Relaxed surfaces of Ca2TaMoO6 (P21/m)

Miller indices refer to the conventional cell with roughly a = 5.6 Å, b = 8.0 Å, c = 5.8 Å, beta = 90.4°. A slab's termination, or an adsorbate's site, needn't be the most stable one. Unless it was free, the lattice is the bulk crystal's, which may come from another functional.

A (010) slab (16 Ca, 8 Mo, 48 O and 8 Ta atoms), relaxed in r2SCAN with the first 28 atoms held:
80
Lattice="5.4687 0 0 -0.0071 11.3251 0 0 0 29.1349" pbc="T T F"
Ta 0 0 11.814
Mo 2.733 2.831 11.814
Ta -0.004 5.663 11.814
Mo 2.729 8.494 11.814
O 1.037 1.634 12.194
O 1.6 4.574 12.181
O 1.033 7.296 12.194
O 1.597 10.237 12.181
Ca 2.674 0.352 13.776
O 3.267 2.629 13.776
Ca 0.046 3.087 13.776
O 4.967 5.489 13.776
Ca 2.67 6.014 13.776
O 3.263 8.292 13.776
Ca 0.042 8.75 13.776
O 4.963 11.152 13.776
O 1.037 1.634 15.358
O 1.6 4.574 15.372
O 1.033 7.296 15.358
O 1.597 10.237 15.372
Ta 0 0 15.739
Mo 2.733 2.831 15.739
Ta -0.004 5.663 15.739
Mo 2.729 8.494 15.739
O 3.865 1.088 16.105
O 4.428 4.029 16.119
O 3.862 6.751 16.105
O 4.425 9.691 16.119
O 1.076 1.566 7.593
O 1.488 4.47 7.625
O 1.073 7.228 7.593
O 1.484 10.133 7.625
Mo 2.666 2.802 7.928
Mo 2.662 8.465 7.928
Ta 0.081 5.66 8.01
Ta 0.077 11.323 8.01
O 3.95 1.189 8.267
O 4.278 4.151 8.25
O 3.946 6.851 8.267
O 4.274 9.814 8.25
Ca 5.37 2.636 9.689
Ca 5.367 8.299 9.689
O 2.205 3.016 9.826
Ca 2.835 5.352 9.754
O 2.202 8.679 9.826
Ca 2.832 11.014 9.754
O 0.526 0.157 9.869
O 0.522 5.82 9.869
O 3.868 1.086 11.438
O 4.433 4.03 11.41
O 3.864 6.748 11.438
O 4.43 9.692 11.41
O 0.49 0.179 17.692
Ca 5.433 2.568 17.669
O 2.22 3.03 17.706
Ca 2.787 5.309 17.686
O 0.486 5.841 17.692
Ca 5.429 8.23 17.669
O 2.216 8.692 17.706
Ca 2.783 10.972 17.686
O 3.844 1.06 19.339
O 4.476 3.979 19.296
O 3.841 6.722 19.339
O 4.472 9.642 19.296
Ta 0.018 0.003 19.716
Mo 2.72 2.844 19.683
Ta 0.014 5.666 19.716
Mo 2.716 8.506 19.682
O 1.652 4.609 19.998
O 1.649 10.271 19.998
O 1.023 1.661 20.053
O 1.019 7.323 20.053
Ca 2.824 0.391 21.425
Ca 5.281 3.111 21.418
Ca 2.821 6.053 21.425
Ca 5.277 8.773 21.418
O 5 5.423 21.574
O 4.996 11.086 21.575
O 3.173 2.574 21.711
O 3.169 8.237 21.711

A (10-1) slab (24 Ca, 12 Mo, 72 O and 12 Ta atoms), relaxed in r2SCAN:
120
Lattice="7.8485 0 0 0 15.7394 0 0 0 26.709" pbc="T T F"
O 4.434 4.341 7.538
O 7.339 4.341 7.538
O 4.434 12.211 7.538
O 7.339 12.211 7.538
Ca 5.886 2.527 7.747
Ca 5.886 10.397 7.747
Ca 5.886 5.994 7.929
Ca 5.886 13.864 7.929
O 5.886 0.349 8.479
O 5.886 8.219 8.479
O 0.225 2.203 9.093
O 3.699 2.203 9.093
O 0.225 10.073 9.093
O 3.699 10.073 9.093
O 1.962 4.546 9.214
O 1.962 12.415 9.214
Ta 0.062 4.128 9.328
Ta 3.862 4.128 9.328
Ta 0.062 11.998 9.328
Ta 3.862 11.998 9.328
Mo 3.962 0.248 9.502
Mo 7.811 0.248 9.502
Mo 3.962 8.117 9.502
Mo 7.811 8.117 9.502
O 5.886 3.771 9.74
O 5.886 11.64 9.74
O 4.295 6.051 9.764
O 7.478 6.051 9.764
O 4.295 13.921 9.764
O 7.478 13.921 9.764
O 1.962 0.045 9.952
O 1.962 7.915 9.952
Ca 1.962 2.122 11.114
Ca 1.962 9.992 11.114
Ca 1.962 5.911 11.231
Ca 1.962 13.781 11.231
O 0.353 3.817 11.326
O 3.571 3.817 11.326
O 0.353 11.687 11.326
O 3.571 11.687 11.326
O 4.362 0.572 11.44
O 7.411 0.572 11.44
O 4.361 8.441 11.44
O 7.411 8.441 11.44
Ca 5.886 6.219 11.521
Ca 5.886 14.089 11.521
Ca 5.886 2.494 11.645
Ca 5.886 10.363 11.645
O 5.886 4.449 12.91
O 5.886 12.319 12.91
O 0.381 6.255 12.993
O 3.543 6.255 12.993
O 0.381 14.125 12.993
O 3.543 14.125 12.993
O 1.962 0.755 13.066
O 1.962 8.624 13.066
Ta 0 0.274 13.355
Ta 3.924 0.274 13.354
Mo 0 4.209 13.355
Mo 3.924 4.209 13.355
Ta 0 8.144 13.354
Ta 3.924 8.144 13.355
Mo 0 12.079 13.355
Mo 3.924 12.079 13.355
O 5.886 7.663 13.643
O 5.886 15.533 13.643
O 4.305 2.163 13.716
O 7.468 2.163 13.716
O 4.305 10.033 13.716
O 7.468 10.033 13.716
O 1.962 3.969 13.799
O 1.962 11.839 13.799
Ca 1.962 5.924 15.064
Ca 1.962 13.794 15.064
Ca 1.962 2.198 15.188
Ca 1.962 10.068 15.188
O 0.437 7.846 15.269
O 3.487 7.846 15.269
O 0.437 15.716 15.269
O 3.487 15.716 15.269
O 4.278 4.601 15.383
O 7.495 4.601 15.383
O 4.278 12.47 15.383
O 7.495 12.471 15.383
Ca 5.886 2.507 15.478
Ca 5.886 10.376 15.478
Ca 5.886 6.296 15.595
Ca 5.886 14.166 15.595
O 5.886 0.503 16.757
O 5.886 8.373 16.757
O 0.37 2.367 16.945
O 3.554 2.367 16.945
O 0.37 10.236 16.945
O 3.554 10.236 16.945
O 1.962 4.647 16.969
O 1.962 12.517 16.969
Mo 0.037 0.301 17.207
Mo 3.887 0.301 17.207
Mo 0.037 8.17 17.207
Mo 3.887 8.17 17.207
Ta 3.986 4.29 17.381
Ta 7.787 4.29 17.381
Ta 3.986 12.16 17.381
Ta 7.787 12.16 17.381
O 5.886 3.872 17.495
O 5.886 11.742 17.495
O 4.15 6.215 17.616
O 7.623 6.215 17.616
O 4.15 14.084 17.616
O 7.623 14.084 17.616
O 1.962 0.199 18.23
O 1.962 8.069 18.23
Ca 1.962 2.424 18.78
Ca 1.962 10.293 18.78
Ca 1.962 5.891 18.962
Ca 1.962 13.76 18.962
O 0.509 4.077 19.171
O 3.415 4.077 19.171
O 0.51 11.947 19.171
O 3.415 11.947 19.171

A (12-1) slab (32 Ca, 16 Mo, 96 O and 16 Ta atoms), relaxed in r2SCAN:
160
Lattice="13.462 0 0 -4.5815 12.9948 0 0 0 25.7984" pbc="T T F"
O 12.654 0.48 7.707
O -1.518 5.594 7.738
O 3.632 6.978 7.707
O 2.923 12.091 7.738
O 2.851 2.652 7.758
O 7.291 9.149 7.758
O 8.209 3.976 7.886
O -0.812 10.473 7.886
O 5.441 3.603 8.122
O 9.882 10.101 8.122
Ca 3.461 4.847 8.433
Ca 7.901 11.344 8.434
Ca 1.134 1.43 8.583
Mo 4.349 1.869 8.645
Ca 5.574 7.927 8.583
Mo 8.789 8.367 8.645
O 9.867 0.161 8.703
Mo 11.45 1.557 8.722
O 0.845 6.658 8.703
Mo 2.429 8.054 8.722
Ca 8.04 1.745 8.796
O -0.499 3.087 8.796
Ta -0.186 4.993 8.817
Ca 9.967 5.235 8.798
Ca -0.982 8.243 8.796
O 3.941 9.584 8.796
Ta 4.255 11.491 8.817
Ca 0.945 11.732 8.798
Ta 6.798 4.716 8.859
Ta -2.224 11.214 8.859
O 3.242 0.005 8.958
O 7.683 6.502 8.958
O 6.035 0.918 9.65
O 10.475 7.415 9.651
O 5.254 5.62 9.846
O -3.768 12.118 9.846
O 10.109 3.001 9.884
O 1.65 4.437 9.934
O 1.087 9.498 9.884
O 6.09 10.935 9.934
O 7.366 3.778 10.394
O -1.656 10.275 10.394
O 3.876 2.609 10.507
O -1.021 5.302 10.458
O 8.316 9.107 10.507
O 3.42 11.8 10.458
O 11.916 0.991 10.567
O 2.894 7.489 10.567
O 1.246 1.794 10.974
O 5.687 8.291 10.974
Ca -1.005 3.072 11.368
Ta 2.29 3.397 11.434
O 9.566 5.268 11.373
Ca 1.11 6.374 11.429
Ca 3.435 9.569 11.368
Ta 6.73 9.894 11.434
O 0.544 11.766 11.373
Ca 5.55 12.872 11.429
Mo 0.104 0.122 11.524
Mo 6.722 0.174 11.47
Ca 3.439 0.392 11.503
O 8.384 1.498 11.471
Ta 9.101 3.36 11.504
Mo 4.544 6.619 11.524
Mo -2.3 6.672 11.47
Ca 7.88 6.89 11.503
O -0.638 7.996 11.471
Ta 0.079 9.857 11.504
Ca 5.569 3.655 11.824
Ca -3.453 10.153 11.824
O 3.404 4.909 12.065
O 7.844 11.406 12.065
O 0.807 4.015 12.573
O 6.121 5.828 12.573
O 5.247 10.512 12.573
O -2.901 12.326 12.573
O 5.602 1.449 12.674
O 10.573 2.911 12.716
O 10.042 7.947 12.674
O 1.551 9.408 12.716
O 3.016 2.267 13.082
O 7.987 3.728 13.124
O 7.456 8.764 13.082
O -1.035 10.226 13.124
O 12.782 1.163 13.225
O -1.554 5.846 13.225
O 3.76 7.66 13.225
O 2.886 12.344 13.225
O 10.185 0.269 13.734
O 1.163 6.766 13.734
Ca 8.02 1.522 13.974
Ca -1.002 8.019 13.974
Ta 4.488 1.817 14.294
O 5.205 3.679 14.327
Ca 10.149 4.785 14.296
Mo 6.867 5.003 14.329
Mo 0.023 5.055 14.275
Ta 8.929 8.315 14.294
O 9.645 10.177 14.327
Ca 1.128 11.282 14.296
Mo -2.155 11.5 14.329
Mo 4.463 11.553 14.275
Ta 11.299 1.78 14.364
Ca 1.132 2.106 14.431
Ca 3.457 5.3 14.369
O 8.463 6.406 14.425
Ta 2.277 8.278 14.364
Ca 5.572 8.603 14.431
Ca 7.897 11.798 14.369
O -0.558 12.904 14.425
O -1.12 3.384 14.824
O 3.321 9.881 14.824
O 1.673 4.186 15.232
O 6.113 10.683 15.232
O 9.713 2.568 15.292
O 5.588 6.373 15.34
O 0.691 9.065 15.291
O -3.434 12.87 15.34
O 6.223 1.399 15.405
O 10.663 7.897 15.405
O 11.939 0.74 15.864
O 3.48 2.177 15.914
O 2.918 7.237 15.864
O 7.92 8.674 15.914
O -0.687 6.054 15.952
O 3.753 12.552 15.952
O 7.554 4.259 16.148
O -1.468 10.757 16.148
O 10.347 5.172 16.84
O 1.325 11.67 16.84
Ta 6.791 0.461 16.94
Ta -2.231 6.958 16.94
Ta 0.312 0.184 16.981
O 0.626 2.091 17.002
Ca 5.549 3.432 17.002
Ca 8.062 6.44 17
Ta 4.753 6.682 16.981
O 5.066 8.588 17.003
Ca -3.473 9.929 17.002
Ca -0.959 12.937 17
Mo 2.138 3.621 17.076
O 3.722 5.017 17.095
Mo 6.579 10.118 17.077
O 8.162 11.514 17.095
Mo 9.24 3.308 17.153
Ca -1.007 3.748 17.215
Mo 0.218 9.805 17.153
Ca 3.433 10.245 17.215
Ca 10.128 0.331 17.365
Ca 1.106 6.828 17.365
O 8.147 1.574 17.677
O -0.874 8.072 17.677
O 5.38 1.202 17.913
O 9.82 7.699 17.913
O 10.738 2.525 18.041
O 1.716 9.023 18.041
O 0.935 4.697 18.092
O 6.085 6.081 18.06
O 5.376 11.195 18.092
O -2.937 12.578 18.06

A (101) slab (24 Ca, 12 Mo, 72 O and 12 Ta atoms), relaxed in r2SCAN with the first 40 atoms held:
120
Lattice="7.8485 0 0 0 15.7493 0 0 0 25.5418" pbc="T T F"
Ca 5.886 5.989 11.442
Ca 5.886 13.863 11.442
Ca 5.886 2.195 11.454
Ca 5.886 10.07 11.454
O 0.38 7.421 11.569
O 3.544 7.421 11.569
O 0.38 15.295 11.569
O 3.544 15.295 11.569
O 4.304 4.254 11.74
O 7.468 4.254 11.74
O 4.304 12.129 11.74
O 7.468 12.129 11.74
Ca 1.962 1.605 11.855
Ca 1.962 5.686 11.866
Ca 1.962 9.48 11.855
Ca 1.962 13.561 11.866
O 1.962 3.579 13.142
O 1.962 11.454 13.142
O 4.291 1.903 13.224
O 7.482 1.903 13.224
O 4.291 9.778 13.224
O 7.482 9.778 13.224
O 5.886 7.221 13.377
O 5.886 15.096 13.377
Ta 0 3.8 13.621
Ta 3.924 3.8 13.621
Mo 0 7.738 13.621
Mo 3.924 7.738 13.621
Ta 0 11.675 13.621
Ta 3.924 11.675 13.621
Mo 0 15.612 13.621
Mo 3.924 15.612 13.621
O 1.962 0.38 13.864
O 1.962 8.254 13.864
O 0.367 5.697 14.018
O 3.558 5.697 14.018
O 0.367 13.572 14.018
O 3.558 13.572 14.018
O 5.886 4.022 14.099
O 5.886 11.896 14.099
O 0.345 3.667 7.645
O 3.58 3.667 7.645
O 0.344 11.541 7.645
O 3.579 11.542 7.645
Ca 5.886 2.214 7.655
Ca 5.886 6.43 7.731
Ca 5.887 10.089 7.655
Ca 5.886 14.305 7.731
O 4.418 0.383 7.808
O 7.354 0.383 7.808
O 4.419 8.258 7.808
O 7.354 8.257 7.808
Ca 1.963 5.37 7.954
Ca 1.962 13.245 7.954
Ca 1.962 2.104 8.05
Ca 1.962 9.979 8.05
O 1.962 7.608 9.103
O 1.962 15.483 9.103
O 4.305 5.961 9.287
O 7.468 5.961 9.287
O 4.305 13.836 9.287
O 7.468 13.836 9.287
O 5.886 3.421 9.478
O 5.886 11.296 9.478
Ta 0.024 0.001 9.64
Ta 3.9 0 9.64
Ta 0.024 7.875 9.64
Ta 3.9 7.875 9.64
Mo 3.936 3.93 9.669
Mo 7.837 3.93 9.669
Mo 3.935 11.805 9.669
Mo 7.837 11.805 9.669
O 0.401 1.883 10.037
O 3.523 1.883 10.037
O 1.962 4.416 9.952
O 0.401 9.758 10.037
O 3.523 9.758 10.037
O 1.962 12.291 9.952
O 5.886 0.209 10.161
O 5.886 8.084 10.161
Ca 5.886 2.081 15.536
O 0.289 3.322 15.52
O 3.635 3.323 15.52
Ca 5.886 5.886 15.497
Ca 5.886 9.956 15.536
O 0.29 11.197 15.52
O 3.635 11.197 15.52
Ca 5.886 13.761 15.497
O 4.374 0.19 15.652
O 7.399 0.19 15.652
O 4.374 8.065 15.652
O 7.399 8.065 15.652
Ca 1.962 5.562 15.914
Ca 1.962 13.436 15.914
Ca 1.962 1.758 15.955
Ca 1.962 9.632 15.955
O 4.049 5.783 17.169
O 7.724 5.783 17.169
O 4.049 13.658 17.169
O 7.724 13.658 17.169
O 5.886 3.609 17.302
O 1.962 7.562 17.253
O 5.886 11.484 17.302
O 1.962 15.437 17.253
Ta 4.015 7.732 17.438
Ta 7.757 7.732 17.437
Ta 4.015 15.606 17.437
Ta 7.757 15.606 17.438
Mo 0.005 3.729 17.472
Mo 3.92 3.729 17.472
Mo 0.005 11.604 17.472
Mo 3.92 11.604 17.472
O 1.962 3.914 17.638
O 1.962 11.789 17.638
O 0.161 1.693 17.808
O 3.763 1.693 17.808
O 0.161 9.567 17.808
O 3.763 9.567 17.808
O 5.886 7.689 18.02
O 5.886 15.564 18.02
